Relaxed crystal structures

U3Ni6Si2 (Im-3m), relaxed in r2SCAN:
{"group": "Im-3m", "cell": {"a": 8.603}, "sites": [["U", "12e", 0.271, 0, 0], ["Ni", "24h", 0, 0.3419, 0.3419], ["Si", "8c", 0.25, 0.25, 0.25]]}

Ta3Ni6Si2 (Im-3m), relaxed in r2SCAN:
{"group": "Im-3m", "cell": {"a": 8.183}, "sites": [["Ta", "12e", 0.2653, 0, 0], ["Ni", "24h", 0, 0.3397, 0.3397], ["Si", "8c", 0.25, 0.25, 0.25]]}

Ni6Be3Si2 (R-3m), relaxed in r2SCAN:
{"group": "R-3m", "cell": {"a": 3.782, "c": 25.874}, "sites": [["Be", "3a", 0, 0, 0], ["Ni", "6c", 0, 0, 0.0892], ["Ni", "6c", 0, 0, 0.1866], ["Si", "6c", 0, 0, 0.2732], ["Ni", "6c", 0, 0, 0.3639], ["Be", "6c", 0, 0, 0.4571]]}

Ni6Be3Si2 (R-3m), relaxed in r2SCAN:
{"group": "R-3m", "cell": {"a": 3.789, "c": 51.26}, "sites": [["Ni", "3a", 0, 0, 0], ["Ni", "6c", 0, 0, 0.0482], ["Si", "6c", 0, 0, 0.0929], ["Ni", "6c", 0, 0, 0.1378], ["Be", "6c", 0, 0, 0.1812], ["Ni", "6c", 0, 0, 0.2247], ["Be", "6c", 0, 0, 0.2696], ["Ni", "6c", 0, 0, 0.3136], ["Si", "6c", 0, 0, 0.3628], ["Ni", "6c", 0, 0, 0.4103], ["Be", "6c", 0, 0, 0.4565], ["Ni", "3b", 0, 0, 0.5]]}

Ta3Ni6C2 (I4/mmm), relaxed in r2SCAN:
{"group": "I4/mmm", "cell": {"a": 3.106, "c": 26.45}, "sites": [["Ta", "2a", 0, 0, 0], ["Ni", "4e", 0, 0, 0.4505], ["Ni", "4e", 0, 0, 0.095], ["Ni", "4e", 0, 0, 0.3595], ["Ta", "4e", 0, 0, 0.2071], ["C", "4e", 0, 0, 0.2883]]}

V3Ni6C2 (I4/mmm), relaxed in r2SCAN:
{"group": "I4/mmm", "cell": {"a": 2.931, "c": 26.396}, "sites": [["V", "2a", 0, 0, 0], ["Ni", "4e", 0, 0, 0.4527], ["Ni", "4e", 0, 0, 0.095], ["Ni", "4e", 0, 0, 0.3569], ["V", "4e", 0, 0, 0.2125], ["C", "4e", 0, 0, 0.2875]]}

W2Ni6Be3 (I4/mmm), relaxed in r2SCAN:
{"group": "I4/mmm", "cell": {"a": 2.606, "c": 33.857}, "sites": [["Be", "2a", 0, 0, 0], ["Ni", "4e", 0, 0, 0.4621], ["Be", "4e", 0, 0, 0.0765], ["Ni", "4e", 0, 0, 0.3856], ["W", "4e", 0, 0, 0.171], ["Ni", "4e", 0, 0, 0.2745]]}
